Relaxed structures: amorphous Fe69P23B8

A learned potential made each cell by melting and quenching, and DFT then relaxed it at 0 K.

A cell of the glass, with its volume free (B8Fe67P22), relaxed in r2SCAN:
97
Lattice="10.2921 0 0 0 10.2921 0 0 0 10.2921" pbc="T T T"
Fe 4.745 6.201 -0.001
P 2.804 9.585 0.11
Fe 9.641 2.173 0.234
Fe 7.283 6.13 0.213
Fe 3.77 3.402 0.323
P 7.153 3.781 0.313
Fe 1.338 3.739 0.412
Fe 10.05 9.882 0.504
Fe 9.219 4.623 0.606
P 9.293 6.97 0.832
Fe 2.456 7.55 0.808
Fe 7.772 8.746 1.047
P 7.975 0.821 1.053
P 2.714 5.344 1.075
Fe 4.826 8.599 1.07
Fe 5.758 2.177 1.211
P 1.015 1.742 1.63
P 6.057 6.95 1.842
Fe 5.826 4.587 1.937
Fe 3.225 1.775 2.039
Fe 0.662 5.962 2.087
Fe 1.763 9.895 2.084
P 4.817 0.248 2.187
Fe 7.938 2.715 2.351
B 4.251 3.433 2.413
Fe 10.229 3.555 2.548
Fe 3.788 6.591 2.716
Fe 9.46 0.395 2.848
Fe 6.967 0.097 2.919
P 1.517 7.842 2.905
Fe 9.507 8.255 2.853
Fe 2.285 4.103 2.959
Fe 8.621 5.534 2.956
Fe 5.464 2.203 3.632
B 9.487 2.205 3.741
Fe 5.33 8.627 3.67
Fe 1.304 1.775 3.775
P 6.926 4.078 3.864
Fe 6.193 6.222 3.89
B 3.334 2.556 4.017
Fe 3.42 0.363 4.106
Fe 4.416 4.41 4.259
P 0.387 4.907 4.342
P 8.029 7.385 4.402
Fe 0.923 9.621 4.365
Fe 2.936 8.285 4.463
Fe 7.894 1.673 4.79
P 5.923 0.341 4.955
B 9.982 0.956 4.954
Fe 2.386 5.861 4.952
Fe 0.198 7.193 4.981
Fe 8.583 9.547 5.101
P 4.4 6.808 5.174
Fe 10.048 3.06 5.441
Fe 8.154 5.22 5.523
Fe 2.183 3.532 5.672
B 5.931 5.162 5.666
Fe 6.189 3.063 5.78
B 2.472 9.712 5.856
Fe 4.145 1.728 6.037
Fe 1.552 1.223 6.057
Fe 6.37 7.195 6.076
Fe 4.563 9.294 6.258
P 8.228 3.181 6.637
Fe 4.276 4.237 6.632
Fe 0.251 5.141 6.741
Fe 8.576 7.573 6.676
Fe 0.316 9.397 6.691
Fe 2.438 7.848 6.848
Fe 9.27 1.163 6.925
Fe 6.733 0.896 6.988
B 8.346 9.635 7.263
Fe 6.629 4.761 7.594
Fe 4.549 6.543 7.555
P 0.246 7.228 7.601
Fe 6.49 8.959 7.729
Fe 2.719 0.046 7.875
B 4.819 0.535 7.922
Fe 0.936 2.493 7.92
Fe 2.277 4.731 8.045
Fe 3.336 2.442 8.262
Fe 8.753 5.676 8.426
P 6.782 6.908 8.478
P 0.124 0.432 8.667
Fe 5.81 2.406 8.696
Fe 8.238 2.99 8.794
P 4.608 4.409 8.806
P 2.742 6.849 8.94
Fe 4.267 8.678 8.863
P 0.021 4.164 8.955
Fe 8.057 0.371 9.14
Fe 8.82 8.199 9.098
Fe 1.223 8.707 9.055
Fe 0.669 6.241 9.701
P 6.134 9.717 9.8
Fe 4.388 0.776 10.045
Fe 1.811 1.142 9.977

A cell of the glass, with its volume free (B8Fe71P24), relaxed in r2SCAN:
103
Lattice="10.4961 0 0 0 10.4961 0 0 0 10.4961" pbc="T T T"
P 5.328 8.78 0.158
Fe 10.139 2.163 0.411
B 1.54 6.407 0.527
Fe 0.147 8.376 0.477
P 9.224 4.336 0.603
Fe 2.023 1.319 0.663
P 4.257 1.193 0.777
P 7.454 1.383 0.932
P 1.978 9.596 0.858
Fe 3.501 3.313 1.015
Fe 1.18 4.258 1.022
Fe 7.654 6.018 1.067
Fe 10.17 6.19 1.295
Fe 10.311 0.018 1.601
Fe 5.565 4.651 1.592
Fe 3.341 5.764 1.628
Fe 8.51 8.128 1.733
Fe 5.734 7.401 1.922
Fe 7.712 3.436 1.962
Fe 1.871 7.772 2.033
Fe 6.703 9.768 1.984
Fe 4.027 9.754 2.116
Fe 5.773 1.702 2.438
P 0.959 2.011 2.467
Fe 10.1 3.783 2.823
B 6.67 5.748 2.893
Fe 3.337 1.566 3.103
P 4.432 3.556 3.147
P 3.687 7.697 3.196
P 8.94 9.85 3.199
Fe 2.22 4.191 3.349
P 0.444 5.871 3.305
Fe 10.439 8.126 3.348
Fe 1.505 10.276 3.258
Fe 8.621 5.836 3.566
B 5.189 0.1 3.691
P 7.539 2.129 3.827
Fe 4.631 5.811 3.873
Fe 9.749 1.354 4.049
Fe 6.391 4.073 4.145
Fe 5.489 8.595 4.102
Fe 7.19 0.056 4.302
Fe 2.119 6.628 4.388
Fe 7.983 8.013 4.392
B 6.638 6.331 4.535
Fe 1.541 2.231 4.649
Fe 3.404 10.274 4.81
Fe 8.78 3.577 4.896
Fe 5.454 1.733 5.059
P 1.591 8.709 5.073
Fe 3.84 3.444 5.267
Fe 0.455 4.659 5.271
Fe 9.838 9.611 5.429
Fe 10.182 7.016 5.486
P 3.085 5.341 5.891
Fe 3.757 7.707 5.922
P 3.08 1.547 6.137
P 10.313 2.468 6.087
Fe 5.372 5.38 6.141
Fe 7.911 5.562 6.093
Fe 6.175 7.642 6.157
P 7.552 9.429 6.235
Fe 5.383 10.08 6.17
Fe 8.097 1.276 6.266
P 6.552 3.444 6.313
P 0.682 0.117 7.234
Fe 1.683 3.431 7.213
Fe 2.839 9.652 7.184
Fe 1.516 5.901 7.269
P 9.832 5.565 7.356
Fe 8.585 7.653 7.399
Fe 0.52 8.365 7.418
Fe 8.581 3.422 7.46
Fe 4.15 3.192 7.78
Fe 9.039 10.019 7.822
Fe 6.305 1.89 7.879
P 6.526 6.683 8.037
Fe 4.085 6.045 8.08
P 4.598 0.481 8.167
Fe 4.837 8.449 8.248
Fe 2.451 1.239 8.304
P 2.507 7.668 8.308
B 8.135 1.242 8.447
Fe 10.187 1.81 8.398
Fe 6.269 4.444 8.367
Fe 10.408 4.246 9.147
Fe 8.297 5.625 9.173
Fe 0.31 6.75 9.234
B 9.563 8.595 9.224
Fe 0.625 10.273 9.543
P 1.683 2.871 9.565
Fe 2.344 5.106 9.569
Fe 6.332 0.249 9.697
Fe 8.065 2.819 9.725
Fe 7.436 8.331 9.847
P 4.504 4.583 9.909
Fe 3.65 10.072 9.95
Fe 5.725 6.45 10.099
Fe 8.777 0.009 10.164
B 9.045 7.217 10.343
Fe 5.749 2.683 10.351
B 6.851 4.494 10.412
Fe 3.22 7.575 10.41

A cell of the glass, with its volume free (B8Fe67P22), relaxed in r2SCAN:
97
Lattice="10.3035 0 0 0 10.3035 0 0 0 10.3035" pbc="T T T"
P 2.804 4.988 0.005
Fe 7.727 1.731 0.192
B 9.667 6.077 0.26
B 5.963 7.243 0.27
Fe 8.71 9.52 0.315
Fe 0.677 0.044 0.785
P 5.618 1.582 0.922
Fe 0.709 4.388 0.892
P 1.544 8.374 0.948
B 7.36 8.261 1.131
Fe 3.603 7.671 1.179
Fe 6.478 3.669 1.274
Fe 4.86 5.568 1.309
B 9.237 0.959 1.356
P 2.498 0.944 1.536
Fe 3.188 3.185 1.486
Fe 7.512 6.089 1.644
Fe 9.797 7.672 1.651
P 8.92 4.141 1.919
Fe 7.175 0.084 2.042
Fe 4.463 0.121 2.242
Fe 0.586 2.117 2.207
Fe 5.737 7.982 2.219
Fe 2.413 5.688 2.386
Fe 8.49 2.193 2.823
Fe 1.999 9.177 2.89
B 3.988 8.65 2.995
Fe 9.82 10.116 2.974
Fe 8.005 8.407 3.156
Fe 6.002 2.058 3.261
Fe 4.53 4.213 3.305
P 2.232 3.504 3.601
Fe 7.298 4.455 3.564
Fe 0.052 4.112 3.723
P 0.623 6.271 3.714
Fe 2.183 1.222 3.828
P 6.452 6.613 3.826
Fe 4.081 6.846 3.804
B 10.278 8.202 3.802
Fe 8.753 6.417 4.202
Fe 5.9 9.347 4.249
P 7.902 0.473 4.252
P 4.327 1 4.313
Fe 10.194 1.439 4.783
Fe 3.571 9.313 4.922
Fe 1.101 9.558 5.045
P 6.025 3.369 5.113
Fe 1.924 7.387 5.122
Fe 2.82 5.231 5.207
Fe 7.949 2.488 5.33
Fe 5.332 5.367 5.341
Fe 8.942 8.988 5.269
Fe 3.846 2.99 5.431
P 9.868 3.467 5.874
Fe 6.852 7.389 5.9
Fe 0.289 5.588 6.006
Fe 7.891 4.843 6.093
Fe 5.644 1.173 6.155
Fe 2.511 1.056 6.261
P 8.9 7.001 6.421
Fe 4.138 7.243 6.51
P 10.15 0 6.633
P 6.188 9.306 6.693
Fe 7.97 0.598 6.789
Fe 1.817 3.713 6.797
P 2.505 8.815 6.911
Fe 0.385 8.16 7.171
Fe 6.145 3.624 7.447
P 6.009 5.96 7.356
Fe 0.33 1.993 7.454
Fe 3.918 4.771 7.571
Fe 1.993 6.367 7.641
P 3.987 2.268 7.749
Fe 4.307 10.004 7.712
Fe 8.128 8.724 7.953
Fe 8.376 2.553 8.23
Fe 9.678 6.12 8.366
Fe 5.858 7.887 8.458
P 0.163 3.986 8.592
Fe 6.034 1.432 8.655
Fe 9.92 10.275 8.742
B 7.886 0.379 8.932
Fe 2.044 9.03 9.145
P 1.565 0.951 9.231
Fe 2.204 3.091 9.185
Fe 4.03 6.547 9.285
B 6.825 3.347 9.421
P 10.092 8.116 9.353
Fe 6.297 5.391 9.489
P 4.221 8.968 9.697
Fe 4.68 3.5 9.768
Fe 7.99 7.15 9.822
Fe 3.835 1.002 9.951
Fe 8.583 4.423 9.967
Fe 6.322 9.626 10.115
Fe 10.133 2.274 10.168
Fe 1.286 6.62 10.176

A cell of the glass, with its volume free (B8Fe71P24), relaxed in r2SCAN:
103
Lattice="10.5334 0 0 0 10.5334 0 0 0 10.5334" pbc="T T T"
Fe 1.334 5.557 0.394
Fe 4.76 3.187 0.528
P 9.498 6.192 0.513
Fe 2.703 7.66 0.49
P 4.545 8.891 0.707
P 2.259 3.416 0.824
P 7.743 0.123 0.866
Fe 1.008 1.257 0.911
P 5.602 5.246 0.895
Fe 6.681 8.793 0.924
Fe 7.417 2.287 1.123
Fe 5.288 0.736 1.318
Fe 0.77 9.352 1.254
Fe 2.952 10.278 1.259
Fe 9.048 8.393 1.413
P 9.746 2.71 1.456
Fe 7.471 6.31 1.562
Fe 9.504 0.547 2.177
Fe 4.998 6.983 2.151
Fe 3.209 2.05 2.347
Fe 9.644 4.815 2.285
P 2.815 6.281 2.252
Fe 0.586 7.089 2.287
Fe 1.62 4.5 2.714
Fe 5.752 2.808 2.865
P 7.078 8.152 2.971
Fe 2.765 8.433 2.987
Fe 5.053 9.275 3.015
P 7.492 4.621 3.058
Fe 4.26 4.716 3.119
B 3.482 0.08 3.215
Fe 7.044 0.33 3.188
Fe 0.488 2.398 3.342
P 10.099 9.155 3.338
Fe 1.406 0.126 3.357
B 4.957 0.964 3.424
Fe 8.285 2.534 3.56
Fe 8.969 7.185 3.85
P 0.177 5.664 4.107
Fe 6.52 6.351 4.124
P 2.635 3.274 4.178
Fe 2.395 6.181 4.575
B 2.931 9.707 4.612
Fe 9.695 0.522 4.686
Fe 3.286 1.309 4.879
Fe 1.122 8.615 4.937
Fe 6.022 1.81 5.017
Fe 8.796 4.838 4.988
Fe 6.47 4.139 5.145
P 4.655 5.756 5.155
Fe 4.966 10.231 5.207
P 9.862 2.824 5.254
Fe 6.77 8.542 5.251
P 7.65 0.093 5.408
Fe 3.924 7.964 5.364
Fe 1.095 4.126 5.519
Fe 4.192 3.58 5.688
Fe 9.275 8.817 5.707
Fe 1.09 1.548 5.849
P 8.045 6.773 6.04
Fe 7.986 2.334 6.21
B 0.417 10.192 6.225
B 4.577 1.575 6.418
Fe 10.443 6.275 6.466
P 2.031 7.346 6.602
Fe 2.464 10.018 6.6
B 5.455 4.833 6.939
P 5.236 8.914 7.017
Fe 3.407 5.525 7.136
Fe 6.357 0.386 7.201
Fe 9.276 0.15 7.308
Fe 2.735 2.528 7.359
Fe 7.72 4.798 7.433
Fe 5.793 2.854 7.522
Fe 6.117 6.804 7.486
Fe 0.59 8.708 7.615
Fe 9.873 2.945 7.691
P 1.188 4.437 7.74
Fe 8.986 7.755 8.045
Fe 4.004 0.556 8.115
Fe 3.479 8.016 8.161
Fe 1.039 0.84 8.287
P 7.884 1.688 8.335
Fe 10.024 5.535 8.793
B 4.274 2.764 8.921
Fe 5.156 4.813 9.006
Fe 5.482 9.362 9.157
Fe 2.792 4.11 9.324
Fe 7.923 10.016 9.274
P 3.252 6.204 9.433
P 10.216 9.753 9.436
P 7.191 7.949 9.458
Fe 2.167 9.597 9.525
Fe 5.829 1.369 9.602
Fe 0.688 3.015 9.651
P 6.828 3.491 9.742
Fe 7.501 5.777 9.658
Fe 9.418 1.339 9.988
Fe 0.376 7.663 10.047
B 4.171 0.012 10.117
Fe 3.002 1.643 10.078
Fe 5.193 7.068 10.077
Fe 8.963 4.003 10.329
